Relaxed crystal structures

BaBOF3 (P21), relaxed in r2SCAN:
{"group": "P2_1", "cell": {"a": 4.622, "b": 4.377, "c": 8.029, "beta": 71.71}, "sites": [["Ba", "2a", 0.1341, 0.5, 0.1872], ["F", "2a", 0.2693, -0.0036, -0.0071], ["B", "2a", 0.4806, 0.0693, 0.4219], ["O", "2a", 0.5001, 0.3949, 0.4333], ["F", "2a", 0.1882, 0.0011, 0.3929], ["F", "2a", 0.7028, -0.0232, 0.2584]]}

BaB2O2F4 (P21/c), relaxed in r2SCAN:
{"group": "P2_1/c", "cell": {"a": 5.776, "b": 4.444, "c": 12.901, "beta": 128.39}, "sites": [["Ba", "2a", 0, 0, 0], ["B", "4e", 0.1165, 0.5992, 0.2512], ["O", "4e", 0.0527, 0.9138, 0.2298], ["F", "4e", 0.0868, 0.4948, 0.1331], ["F", "4e", 0.4281, 0.5588, 0.3581]]}

Ba2B3O4F5 (P21), relaxed in r2SCAN:
{"group": "P2_1", "cell": {"a": 4.481, "b": 4.299, "c": 17.183, "beta": 97.51}, "sites": [["Ba", "2a", 0.6013, 0.45, 0.1436], ["Ba", "2a", 0.1804, 0.9558, 0.3182], ["B", "2a", 0.0851, 0.0183, 0.0349], ["B", "2a", 0.7938, 0.5045, 0.4251], ["B", "2a", 0.6743, 0.9752, 0.4986], ["O", "2a", 0.0503, 0.3477, 0.0307], ["O", "2a", 0.1075, 0.43, 0.4339], ["O", "2a", 0.731, 0.832, 0.4275], ["O", "2a", 0.6213, 0.332, 0.482], ["F", "2a", 0.4085, 0.9514, 0.0471], ["F", "2a", 0.9926, 0.9198, 0.1089], ["F", "2a", 0.6303, 0.9445, 0.2322], ["F", "2a", 0.1376, 0.4486, 0.2296], ["F", "2a", 0.6736, 0.4045, 0.3466]]}

BaBOF3 (P41212), relaxed in r2SCAN:
{"group": "P4_12_12", "cell": {"a": 4.46, "c": 30.667}, "sites": [["Ba", "8b", 0.2272, 0.7455, 0.0472], ["F", "4a", 0.2481, 0.2481, 0], ["F", "4a", 0.7292, 0.7292, 0], ["B", "8b", 0.6796, 0.298, 0.106], ["O", "8b", 0.7241, 0.6173, 0.1085], ["F", "8b", 0.3567, 0.2498, 0.1], ["F", "8b", 0.8013, 0.1995, 0.0647]]}

BaBOF3 (Cc), relaxed in r2SCAN:
{"group": "Cc", "cell": {"a": 6.3, "b": 6.306, "c": 15.649, "beta": 101}, "sites": [["Ba", "4a", 0.5426, 0.3886, 0.0944], ["Ba", "4a", 0.4652, 0.1186, 0.4056], ["B", "4a", 0.6036, 0.9395, 0.2121], ["B", "4a", 0.9601, 0.1194, 0.2881], ["O", "4a", 0.7875, 0.078, 0.2173], ["O", "4a", 0.5952, 0.8015, 0.2831], ["F", "4a", 0.4113, 0.0754, 0.1996], ["F", "4a", 0.5782, 0.8291, 0.1298], ["F", "4a", 0.6032, 0.4336, 0.2996], ["F", "4a", 0.8897, 0.1297, 0.3707], ["F", "4a", 0.2549, 0.124, -0.0001], ["F", "4a", 0.7475, 0.1362, 0.0001]]}
